Relaxed structures from a DFT study of Y on Al's site at the intrinsic stacking fault on (111) in AlSb (F-43m)

They can include metastable forms, forms that only their symmetry keeps from distorting, and reference structures, such as a clean host or a free molecule. Many lattices were held, and may come from another functional. Learned potentials proposed many of the starting structures, and made any amorphous part.

A periodic cell with the fault and a point defect at one site (95 Al, 96 Sb and 1 Y atoms), relaxed in r2SCAN:
192
Lattice="13.1117 -7.5701 0 0 15.1401 0 0 0 28.5801" pbc="T T T"
Sb 6.555 -3.784 2.652
Sb 10.932 -3.787 2.663
Sb 0.001 0.001 2.659
Sb 4.371 0.001 2.66
Sb 8.74 0.001 2.652
Sb 2.186 3.785 2.659
Sb 6.552 3.783 2.663
Sb 10.929 3.786 2.652
Sb 0.001 7.568 2.652
Sb 4.371 7.568 2.652
Sb 8.744 7.572 2.652
Sb 2.186 11.361 2.663
Al 8.739 -5.045 3.539
Al 6.557 -1.261 3.545
Al 10.924 -1.26 3.539
Al 8.745 2.526 3.539
Al 2.186 6.309 3.545
Al 6.56 6.31 3.539
Al 10.927 6.309 3.545
Al 0.001 10.091 3.539
Al 4.371 10.091 3.539
Al 2.186 -1.256 3.556
Al 0.006 2.521 3.556
Al 4.367 2.521 3.556
Sb 8.735 -5.042 6.211
Sb 2.186 -1.256 6.233
Sb 6.556 -1.262 6.22
Sb 10.919 -1.259 6.211
Sb 0.006 2.52 6.233
Sb 4.366 2.52 6.234
Sb 8.748 2.528 6.211
Sb 2.186 6.308 6.22
Sb 6.564 6.312 6.211
Sb 10.927 6.308 6.219
Sb 0.001 10.085 6.211
Sb 4.37 10.085 6.211
Al 10.917 -6.303 7.097
Al 8.74 -2.523 7.112
Al 13.103 -2.518 7.097
Al 6.566 1.267 7.098
Al 10.927 1.262 7.107
Al 8.743 5.048 7.112
Al 4.381 5.053 7.097
Al 2.186 8.83 7.112
Al 6.556 8.832 7.107
Al 0 12.605 7.097
Al 4.371 12.605 7.098
Al 2.186 1.262 7.154
Sb 8.739 -2.523 9.788
Sb 13.092 -2.511 9.766
Sb 2.186 1.261 9.846
Sb 6.577 1.272 9.766
Sb 10.926 1.261 9.78
Sb 8.743 5.047 9.788
Sb 13.11 5.022 9.766
Sb 4.391 5.059 9.766
Sb 2.185 8.829 9.789
Sb 6.556 8.831 9.78
Sb 10.905 8.842 9.765
Sb 4.372 12.592 9.766
Al 4.42 -0.029 10.644
Al 2.185 3.841 10.643
Al 13.063 7.541 10.642
Al 10.924 -3.784 10.687
Al 8.748 0 10.687
Al 13.108 0.005 10.687
Al 6.559 3.786 10.687
Al 10.923 3.778 10.687
Al 4.374 7.575 10.687
Al 8.734 7.57 10.687
Al 6.559 11.348 10.687
Al 2.186 11.351 10.687
Sb 4.617 -0.143 13.291
Sb 2.185 4.073 13.289
Sb 12.86 7.423 13.288
Sb 10.934 -3.79 13.377
Sb 8.791 -0.015 13.374
Sb 13.097 0.051 13.374
Sb 10.887 3.747 13.374
Sb 6.548 3.78 13.378
Sb 4.383 7.621 13.374
Sb 8.688 7.556 13.374
Sb 6.593 11.317 13.374
Sb 2.185 11.363 13.377
Y 2.181 1.261 14.169
Al 8.749 -2.529 14.28
Al 13.076 -2.451 14.283
Al 6.636 1.254 14.284
Al 10.925 1.261 14.296
Al 8.733 5.042 14.28
Al 13.065 4.978 14.284
Al 4.406 5.119 14.284
Al 2.184 8.84 14.28
Al 6.554 8.831 14.297
Al 10.845 8.824 14.283
Al 4.416 12.55 14.283
Sb 4.375 -2.525 16.972
Sb 8.741 -2.523 16.968
Sb 6.559 1.258 16.972
Sb 10.926 1.261 16.98
Sb 8.741 5.047 16.968
Sb 13.107 5.045 16.971
Sb 0.001 5.051 16.971
Sb 4.369 5.051 16.972
Sb 2.185 8.831 16.968
Sb 6.555 8.832 16.98
Sb 10.923 8.828 16.971
Sb 2.186 1.261 17.135
Al 6.558 -3.785 17.871
Al 10.925 -3.785 17.862
Al 4.39 -0.012 17.905
Al 8.742 -0.002 17.871
Al 2.185 3.807 17.905
Al 6.557 3.785 17.863
Al 10.924 3.785 17.871
Al 0.001 7.572 17.871
Al 4.369 7.572 17.871
Al 8.74 7.568 17.871
Al 13.092 7.559 17.905
Al 2.185 11.354 17.863
Sb 6.559 -3.785 20.546
Sb 10.927 -3.786 20.538
Sb 8.743 -0.003 20.546
Sb 6.554 3.784 20.539
Sb 10.922 3.785 20.546
Sb 0.001 7.574 20.545
Sb 4.368 7.574 20.546
Sb 8.738 7.567 20.546
Sb 2.185 11.357 20.538
Sb 4.39 -0.011 20.573
Sb 2.185 3.808 20.573
Sb 13.091 7.559 20.572
Al 8.744 -5.049 21.432
Al 2.185 -1.262 21.434
Al 10.93 -1.263 21.433
Al -0.001 2.524 21.434
Al 4.371 2.524 21.435
Al 8.738 2.521 21.433
Al 6.552 6.307 21.433
Al -0.001 10.097 21.432
Al 4.371 10.097 21.433
Al 6.57 -1.27 21.455
Al 2.185 6.325 21.455
Al 10.912 6.3 21.455
Sb 8.743 -5.047 24.108
Sb 2.185 -1.262 24.109
Sb 6.564 -1.266 24.126
Sb 10.929 -1.262 24.108
Sb -0.001 2.524 24.109
Sb 4.372 2.524 24.11
Sb 8.739 2.523 24.108
Sb 2.185 6.318 24.125
Sb 6.554 6.308 24.108
Sb 10.919 6.304 24.125
Sb 0 10.096 24.108
Sb 4.371 10.096 24.108
Al 10.927 -6.308 25.001
Al 4.371 -2.522 25.002
Al 8.749 -2.527 25.006
Al 2.185 1.262 24.997
Al 6.556 1.262 25.001
Al 10.927 1.262 24.996
Al 0.001 5.047 25.001
Al 4.37 5.047 25.001
Al 8.734 5.043 25.006
Al 2.185 8.841 25.006
Al 6.556 8.832 24.996
Al 0 12.618 25.001
Sb 10.928 -6.308 27.675
Sb 4.37 -2.522 27.675
Sb 8.747 -2.526 27.679
Sb 2.186 1.262 27.672
Sb 6.555 1.263 27.675
Sb 10.927 1.262 27.67
Sb 0.001 5.046 27.675
Sb 4.371 5.046 27.675
Sb 8.737 5.044 27.679
Sb 2.186 8.838 27.679
Sb 6.556 8.832 27.67
Sb 0.001 12.618 27.675
Al 6.556 -3.784 28.559
Al 10.931 -3.787 28.569
Al 0.002 0.001 28.564
Al 4.37 0.001 28.565
Al 8.742 0.001 28.559
Al 2.186 3.785 28.564
Al 6.553 3.784 28.569
Al 10.927 3.786 28.559
Al 0.001 7.57 28.559
Al 4.371 7.571 28.559
Al 8.742 7.571 28.559
Al 2.186 11.36 28.569

A periodic cell with the fault and a point defect at one site (95 Al, 96 Sb and 1 Y atoms), relaxed in r2SCAN:
192
Lattice="13.1117 -7.5701 0 0 15.1401 0 0 0 28.5801" pbc="T T T"
Sb 6.54 -3.776 2.636
Sb 10.926 -3.787 2.648
Sb 4.37 0.001 2.648
Sb 2.186 3.783 2.648
Sb 6.572 3.794 2.636
Sb 10.928 3.785 2.648
Sb 0 7.551 2.636
Sb 8.742 7.571 2.648
Sb 2.184 11.355 2.648
Sb 0 0 2.657
Sb 8.741 0 2.657
Sb 4.371 7.57 2.657
Al 8.724 -5.037 3.509
Al 2.187 -1.263 3.545
Al 6.552 -1.259 3.543
Al 10.926 -1.266 3.543
Al 0 2.525 3.545
Al 4.389 2.534 3.509
Al 8.746 2.525 3.543
Al 2.186 6.304 3.543
Al 6.56 6.311 3.543
Al 10.925 6.307 3.545
Al 0 10.073 3.509
Al 4.366 10.095 3.543
Sb 8.708 -5.028 6.172
Sb 2.186 -1.262 6.222
Sb 6.551 -1.258 6.22
Sb 10.926 -1.268 6.22
Sb 0 2.524 6.222
Sb 4.404 2.542 6.172
Sb 8.747 2.526 6.22
Sb 2.186 6.302 6.22
Sb 6.561 6.312 6.22
Sb 10.926 6.308 6.221
Sb 0 10.055 6.172
Sb 4.365 10.096 6.22
Al 10.885 -6.284 7.054
Al 4.37 -2.523 7.119
Al 8.735 -2.52 7.109
Al 2.228 1.286 7.054
Al 6.562 1.265 7.109
Al 10.927 1.254 7.109
Al 0 5.046 7.119
Al 8.742 5.047 7.119
Al 4.377 5.05 7.109
Al 2.185 8.824 7.109
Al 6.55 8.836 7.109
Al 0 12.568 7.054
Sb 10.717 -6.187 9.699
Sb 2.395 1.383 9.7
Sb 0.001 12.375 9.699
Sb 4.362 -2.519 9.798
Sb 8.706 -2.494 9.786
Sb 10.919 1.217 9.786
Sb 6.599 1.278 9.786
Sb 0 5.037 9.798
Sb 4.406 5.076 9.786
Sb 8.75 5.052 9.798
Sb 2.193 8.786 9.786
Sb 6.513 8.847 9.786
Al 6.546 -3.78 10.696
Al 10.883 -3.732 10.69
Y 0.001 0 10.701
Al 4.438 0.012 10.69
Al 8.741 0 10.697
Al 10.904 3.722 10.69
Al 2.229 3.837 10.69
Al 6.566 3.791 10.696
Al 0 7.559 10.696
Al 4.371 7.57 10.697
Al 8.675 7.582 10.69
Al 2.209 11.291 10.69
Sb 6.555 -3.785 13.384
Sb 10.923 -3.787 13.383
Sb 4.371 0.003 13.383
Sb 8.741 0 13.383
Sb 2.189 3.783 13.383
Sb 6.557 3.785 13.384
Sb 10.93 3.783 13.383
Sb 0 7.569 13.384
Sb 4.371 7.57 13.383
Sb 8.741 7.574 13.383
Sb 2.182 11.353 13.383
Sb 0 0 13.637
Al 10.894 -6.29 14.348
Al 4.37 -2.523 14.284
Al 8.741 -2.522 14.286
Al 2.218 1.28 14.349
Al 6.557 1.261 14.286
Al 10.925 1.261 14.286
Al 0 5.046 14.284
Al 4.371 5.048 14.286
Al 8.742 5.047 14.284
Al 2.187 8.83 14.286
Al 6.554 8.83 14.286
Al 0 12.579 14.348
Sb 10.903 -6.295 17.023
Sb 4.367 -2.521 16.973
Sb 8.738 -2.521 16.972
Sb 2.21 1.275 17.023
Sb 6.56 1.264 16.973
Sb 10.927 1.257 16.972
Sb 0.001 5.042 16.973
Sb 4.375 5.049 16.973
Sb 8.746 5.049 16.973
Sb 2.186 8.827 16.972
Sb 6.553 8.834 16.972
Sb 0.001 12.589 17.023
Al 6.553 -3.783 17.866
Al 10.922 -3.77 17.886
Al 0.001 0 17.859
Al 4.387 -0.003 17.886
Al 8.742 0 17.866
Al 2.192 3.8 17.886
Al 6.56 3.787 17.866
Al 10.917 3.773 17.886
Al 0.001 7.566 17.866
Al 4.371 7.57 17.866
Al 8.726 7.567 17.886
Al 2.196 11.343 17.885
Sb 6.557 -3.786 20.54
Sb 0.001 0 20.535
Sb 8.742 0 20.54
Sb 6.555 3.784 20.541
Sb 0.001 7.571 20.54
Sb 4.371 7.57 20.54
Sb 10.927 -3.778 20.555
Sb 4.378 -0.004 20.555
Sb 2.186 3.792 20.555
Sb 10.92 3.781 20.555
Sb 8.735 7.566 20.555
Sb 2.193 11.351 20.555
Al 8.741 -5.047 21.433
Al 2.184 -1.261 21.43
Al 6.562 -1.265 21.437
Al 10.927 -1.255 21.437
Al 0.001 2.521 21.43
Al 4.372 2.523 21.434
Al 8.736 2.52 21.437
Al 2.186 6.315 21.437
Al 6.551 6.305 21.437
Al 10.929 6.309 21.43
Al 0.001 10.093 21.433
Al 4.377 10.09 21.437
Sb 8.742 -5.047 24.108
Sb 2.184 -1.261 24.103
Sb 6.56 -1.263 24.109
Sb 10.927 -1.259 24.109
Sb 0 2.521 24.103
Sb 4.371 2.523 24.108
Sb 8.739 2.521 24.109
Sb 2.186 6.312 24.109
Sb 6.553 6.307 24.109
Sb 10.929 6.309 24.103
Sb 0 10.093 24.108
Sb 4.374 10.091 24.109
Al 10.928 -6.309 24.995
Al 4.37 -2.523 24.987
Al 8.744 -2.524 24.998
Al 2.185 1.261 24.995
Al 6.555 1.26 24.998
Al 10.926 1.263 24.998
Al 0.001 5.045 24.988
Al 4.369 5.046 24.998
Al 8.743 5.047 24.987
Al 2.187 8.834 24.998
Al 6.558 8.83 24.998
Al 0.001 12.617 24.995
Sb 10.928 -6.309 27.669
Sb 4.366 -2.521 27.659
Sb 8.742 -2.523 27.671
Sb 2.185 1.261 27.669
Sb 6.556 1.261 27.671
Sb 10.926 1.261 27.671
Sb 0 5.041 27.659
Sb 4.37 5.047 27.671
Sb 8.746 5.049 27.659
Sb 2.186 8.832 27.671
Sb 6.556 8.831 27.671
Sb 0 12.618 27.669
Al 6.549 -3.781 28.546
Al 6.563 3.789 28.546
Al 0 7.562 28.546
Al 10.928 -3.786 28.555
Al 0 0 28.562
Al 4.37 -0.001 28.555
Al 8.742 0 28.562
Al 2.184 3.785 28.555
Al 10.926 3.786 28.555
Al 4.371 7.57 28.562
Al 8.742 7.569 28.555
Al 2.186 11.356 28.555

A periodic cell with the fault and a point defect at one site (95 Al, 96 Sb and 1 Y atoms), relaxed in r2SCAN:
192
Lattice="13.1117 -7.5701 0 0 15.1401 0 0 0 28.5801" pbc="T T T"
Sb 6.561 -3.788 2.667
Sb 10.927 -3.787 2.664
Sb 0 0 2.66
Sb 4.369 0 2.664
Sb 8.741 0 2.655
Sb 2.185 3.783 2.664
Sb 6.551 3.782 2.667
Sb 10.928 3.786 2.664
Sb 0 7.575 2.667
Sb 4.371 7.57 2.655
Sb 8.743 7.57 2.664
Sb 2.184 11.356 2.664
Al 6.557 -1.261 3.546
Al 10.926 -1.261 3.546
Al 8.741 2.522 3.546
Al 2.186 6.309 3.546
Al 6.555 6.309 3.546
Al 4.371 10.092 3.546
Al 8.745 -5.049 3.558
Al 2.184 -1.261 3.553
Al 0 2.521 3.553
Al 4.367 2.521 3.558
Al 10.928 6.309 3.553
Al 0 10.098 3.558
Sb 8.746 -5.049 6.233
Sb 2.184 -1.261 6.229
Sb 6.557 -1.26 6.219
Sb 10.925 -1.262 6.219
Sb 0 2.521 6.229
Sb 4.366 2.521 6.233
Sb 8.743 2.522 6.219
Sb 2.187 6.308 6.219
Sb 6.556 6.31 6.219
Sb 10.928 6.309 6.229
Sb 0 10.098 6.233
Sb 4.37 10.092 6.219
Al 10.931 -6.311 7.127
Al 4.373 -2.525 7.105
Al 8.74 -2.522 7.109
Al 2.182 1.259 7.128
Al 6.558 1.263 7.109
Al 10.927 1.259 7.109
Al 0.001 5.049 7.105
Al 4.373 5.048 7.109
Al 8.739 5.045 7.105
Al 2.186 8.829 7.109
Al 6.554 8.833 7.109
Al 0 12.621 7.127
Sb 10.93 -6.311 9.804
Sb 4.376 -2.526 9.776
Sb 8.737 -2.521 9.781
Sb 2.182 1.26 9.805
Sb 6.561 1.264 9.781
Sb 10.927 1.256 9.781
Sb 4.376 5.049 9.781
Sb 8.737 5.043 9.776
Sb 0.001 5.052 9.776
Sb 2.186 8.826 9.781
Sb 6.552 8.834 9.781
Sb 0 12.621 9.804
Al 6.557 -3.786 10.685
Al 10.926 -3.774 10.67
Al 0.001 0 10.726
Al 4.381 -0.005 10.67
Al 8.742 0 10.682
Al 2.187 3.796 10.67
Al 6.556 3.784 10.685
Al 10.918 3.779 10.67
Al 0.001 7.571 10.685
Al 4.371 7.57 10.682
Al 8.732 7.565 10.67
Al 2.195 11.349 10.67
Sb 6.56 -3.788 13.373
Sb 10.926 -3.76 13.35
Sb 0.001 0 13.432
Sb 4.393 -0.013 13.35
Sb 8.742 0 13.367
Sb 2.186 3.81 13.35
Sb 6.552 3.783 13.373
Sb 10.905 3.772 13.35
Sb 0 7.574 13.373
Sb 4.371 7.57 13.367
Sb 8.72 7.558 13.35
Sb 2.207 11.342 13.35
Al 10.878 -6.28 14.228
Al 2.235 1.29 14.23
Al 0 12.56 14.229
Al 4.375 -2.526 14.273
Al 8.739 -2.518 14.276
Al 6.563 1.26 14.276
Al 10.922 1.256 14.276
Al 8.737 5.044 14.273
Al 0 5.052 14.273
Al 4.373 5.053 14.276
Al 2.189 8.826 14.276
Al 6.55 8.83 14.276
Sb 10.672 -6.16 16.873
Sb 2.44 1.407 16.875
Sb 0.002 12.324 16.874
Sb 4.366 -2.52 16.962
Sb 8.705 -2.486 16.963
Sb 10.913 1.212 16.963
Sb 6.606 1.276 16.963
Sb 0.001 5.04 16.962
Sb 8.748 5.05 16.962
Sb 4.408 5.083 16.963
Sb 2.199 8.781 16.963
Sb 6.506 8.845 16.963
Y -0.001 0.001 17.728
Al 6.549 -3.781 17.863
Al 10.884 -3.716 17.865
Al 4.452 0.003 17.865
Al 8.741 0 17.879
Al 10.89 3.714 17.865
Al 6.564 3.79 17.862
Al 2.229 3.853 17.865
Al 0 7.561 17.863
Al 4.371 7.57 17.879
Al 8.661 7.573 17.865
Al 2.225 11.284 17.865
Sb 6.553 -3.783 20.539
Sb 10.926 -3.784 20.542
Sb 4.373 0 20.542
Sb 2.186 3.787 20.542
Sb 6.56 3.787 20.539
Sb 10.926 3.784 20.542
Sb 0 7.566 20.539
Sb 8.74 7.569 20.542
Sb 2.187 11.353 20.542
Sb 8.742 0 20.552
Sb 4.371 7.57 20.552
Sb 0.002 0 20.699
Al 8.738 -5.045 21.43
Al 6.556 -1.262 21.439
Al 10.927 -1.262 21.439
Al 4.375 2.525 21.43
Al 8.742 2.524 21.439
Al 2.185 6.308 21.439
Al 6.557 6.308 21.439
Al 0.001 10.089 21.43
Al 4.371 10.094 21.439
Al 2.204 -1.272 21.472
Al 0.001 2.543 21.472
Al 10.911 6.299 21.472
Sb 8.742 -5.047 24.106
Sb 2.205 -1.273 24.14
Sb 6.558 -1.265 24.115
Sb 10.928 -1.259 24.115
Sb 0 2.545 24.14
Sb 4.37 2.523 24.106
Sb 8.738 2.523 24.114
Sb 2.184 6.311 24.115
Sb 6.554 6.305 24.115
Sb 10.908 6.297 24.14
Sb 0 10.094 24.106
Sb 4.374 10.093 24.115
Al 10.926 -6.308 25.002
Al 4.385 -2.531 25.023
Al 8.744 -2.525 25.001
Al 2.187 1.262 25.002
Al 6.554 1.26 25.001
Al 10.926 1.265 25.001
Al 4.368 5.045 25.001
Al 8.728 5.039 25.024
Al 0 5.062 25.023
Al 2.186 8.835 25.001
Al 6.559 8.83 25.001
Al 0.001 12.615 25.002
Sb 10.926 -6.308 27.677
Sb 4.378 -2.528 27.694
Sb 8.743 -2.525 27.676
Sb 2.186 1.262 27.677
Sb 6.554 1.261 27.676
Sb 10.927 1.264 27.676
Sb 4.369 5.045 27.676
Sb 8.734 5.042 27.694
Sb 0 5.054 27.694
Sb 2.185 8.834 27.676
Sb 6.558 8.831 27.676
Sb 0 12.615 27.677
Al 6.563 -3.789 28.574
Al 10.927 -3.786 28.57
Al 0 0 28.565
Al 4.37 0 28.57
Al 8.741 0 28.561
Al 2.185 3.784 28.57
Al 6.549 3.781 28.574
Al 10.927 3.785 28.57
Al 0 7.578 28.574
Al 4.371 7.57 28.561
Al 8.742 7.57 28.57
Al 2.185 11.355 28.57

A periodic cell with the fault and a point defect at one site (95 Al, 96 Sb and 1 Y atoms), relaxed in r2SCAN:
192
Lattice="13.1117 -7.5701 0 0 15.1401 0 0 0 28.5801" pbc="T T T"
Al 4.406 -0.02 0.055
Al 2.186 3.826 0.056
Al 13.078 7.55 0.056
Sb 6.56 -3.786 2.667
Sb 10.927 -3.785 2.662
Sb 4.4 -0.017 2.717
Sb 8.744 -0.003 2.667
Sb 2.186 3.818 2.718
Sb 6.556 3.785 2.662
Sb 10.923 3.785 2.667
Sb 0.002 7.574 2.667
Sb 4.37 7.574 2.667
Sb 8.739 7.567 2.667
Sb 13.083 7.553 2.718
Sb 2.186 11.356 2.662
Al 8.744 -5.05 3.554
Al 13.109 -5.045 3.563
Al 6.579 -1.275 3.589
Al 10.93 -1.262 3.554
Al 4.374 2.525 3.563
Al 8.74 2.521 3.555
Al 2.186 6.335 3.589
Al 6.553 6.308 3.555
Al 10.904 6.295 3.589
Al -0.001 10.097 3.555
Al 4.372 10.097 3.554
Al 2.186 13.875 3.562
Sb 8.744 -5.048 6.23
Sb 13.11 -5.046 6.236
Sb 10.929 -1.263 6.23
Sb 4.373 2.524 6.236
Sb 8.74 2.522 6.23
Sb 6.555 6.307 6.23
Sb 0.001 10.095 6.23
Sb 4.371 10.095 6.23
Sb 2.186 13.876 6.236
Sb 6.568 -1.268 6.256
Sb 2.186 6.321 6.256
Sb 10.916 6.302 6.257
Al 10.926 -6.309 7.125
Al 4.372 -2.524 7.125
Al 8.752 -2.529 7.132
Al 2.186 1.262 7.12
Al 6.558 1.261 7.125
Al 10.927 1.262 7.115
Al 0 5.048 7.125
Al 4.372 5.048 7.125
Al 8.732 5.041 7.133
Al 2.186 8.843 7.133
Al 6.556 8.832 7.115
Al 0 12.616 7.125
Sb 10.927 -6.308 9.797
Sb 4.37 -2.524 9.797
Sb 8.746 -2.526 9.803
Sb 2.186 1.261 9.793
Sb 6.556 1.262 9.797
Sb 10.927 1.261 9.788
Sb 0 5.046 9.797
Sb 4.372 5.046 9.797
Sb 8.737 5.044 9.803
Sb 2.186 8.837 9.803
Sb 6.556 8.832 9.788
Sb 0.001 12.616 9.797
Al 10.93 -3.787 10.697
Al 0.001 0 10.69
Al 4.371 0 10.689
Al 8.743 0.001 10.687
Al 2.186 3.784 10.689
Al 6.554 3.783 10.698
Al 10.927 3.783 10.687
Al -0.001 7.571 10.687
Al 4.373 7.571 10.687
Al 8.74 7.571 10.687
Al 2.186 11.358 10.698
Al 6.556 11.353 10.687
Sb 10.927 -3.785 13.38
Sb 0.001 0 13.374
Sb 4.37 0 13.374
Sb 8.742 0.003 13.37
Sb 13.108 -0.001 13.371
Sb 2.186 3.783 13.374
Sb 6.556 3.785 13.381
Sb 10.929 3.782 13.37
Sb 4.374 7.569 13.37
Sb 8.74 7.573 13.37
Sb 2.185 11.355 13.38
Sb 6.553 11.352 13.371
Al 4.372 -2.523 14.272
Al 8.735 -2.521 14.262
Al 2.185 1.261 14.277
Al 6.556 1.259 14.272
Al 10.926 1.261 14.276
Al 0.002 5.047 14.272
Al 4.369 5.047 14.272
Al 8.747 5.05 14.262
Al 13.11 5.047 14.272
Al 2.185 8.825 14.262
Al 6.556 8.831 14.276
Al 10.926 8.829 14.272
Sb 8.726 -2.514 16.943
Sb 8.758 5.056 16.943
Sb 2.186 8.813 16.943
Sb 10.927 -6.307 16.956
Sb 4.37 -2.524 16.956
Sb 2.186 1.262 16.963
Sb 6.556 1.263 16.956
Sb 10.927 1.262 16.962
Sb 0 5.046 16.956
Sb 4.372 5.046 16.956
Sb 6.556 8.832 16.961
Sb 0.002 12.616 16.956
Al 10.91 -3.775 17.819
Al 6.575 3.795 17.819
Al 2.186 11.335 17.819
Al 6.553 -3.784 17.853
Al 0 -0.001 17.853
Al 4.373 -0.001 17.853
Al 8.739 0.003 17.852
Al 2.186 3.787 17.853
Al 10.931 3.786 17.853
Al 0 7.566 17.853
Al 4.372 7.566 17.853
Al 8.745 7.573 17.853
Sb 10.895 -3.767 20.482
Sb 0 -0.001 20.528
Sb 4.372 0 20.528
Sb 8.738 0.003 20.528
Sb 13.11 -0.005 20.528
Sb 2.186 3.786 20.528
Sb 6.588 3.804 20.482
Sb 10.932 3.786 20.528
Sb 4.372 7.565 20.528
Sb 8.745 7.573 20.528
Sb 2.185 11.318 20.482
Sb 6.551 11.356 20.528
Al 8.736 -5.044 21.419
Al 13.072 -5.023 21.362
Al 6.556 -1.262 21.424
Al 10.921 -1.259 21.419
Al 4.412 2.547 21.362
Al 8.747 2.526 21.419
Al 2.185 6.309 21.423
Al 6.561 6.311 21.419
Al 10.927 6.309 21.424
Al 0.001 10.087 21.419
Al 4.371 10.087 21.419
Al 2.186 13.832 21.362
Sb 12.906 -4.927 24.008
Sb 4.579 2.644 24.008
Sb 2.186 13.639 24.008
Sb 6.55 -1.258 24.102
Sb 10.894 -1.233 24.098
Sb 8.783 2.537 24.098
Sb 13.103 2.481 24.098
Sb 2.185 6.302 24.102
Sb 6.589 6.337 24.098
Sb 10.933 6.312 24.102
Sb 4.38 10.05 24.098
Sb 8.7 10.107 24.098
Al 8.733 -2.519 24.998
Al 13.073 -2.471 24.992
Y 2.187 1.261 25.015
Al 6.621 1.269 24.991
Al 10.927 1.262 25.004
Al 13.086 4.987 24.992
Al 4.409 5.1 24.992
Al 8.75 5.052 24.998
Al 2.185 8.822 24.998
Al 6.556 8.832 25.004
Al 10.863 8.839 24.992
Al 4.397 12.557 24.992
Sb 10.928 -6.308 27.674
Sb 4.37 -2.523 27.674
Sb 8.739 -2.522 27.675
Sb 6.555 1.262 27.674
Sb 10.927 1.262 27.681
Sb 0 5.046 27.674
Sb 4.371 5.046 27.674
Sb 8.744 5.048 27.675
Sb 2.185 8.829 27.675
Sb 6.556 8.832 27.681
Sb 0.001 12.617 27.674
Sb 2.186 1.262 27.958
Al 6.555 -3.784 28.57
Al 10.925 -3.784 28.566
Al 8.74 0.001 28.57
Al 6.558 3.786 28.566
Al 10.928 3.786 28.57
Al 0 7.569 28.57
Al 4.371 7.569 28.57
Al 8.743 7.571 28.57
Al 2.186 11.353 28.566
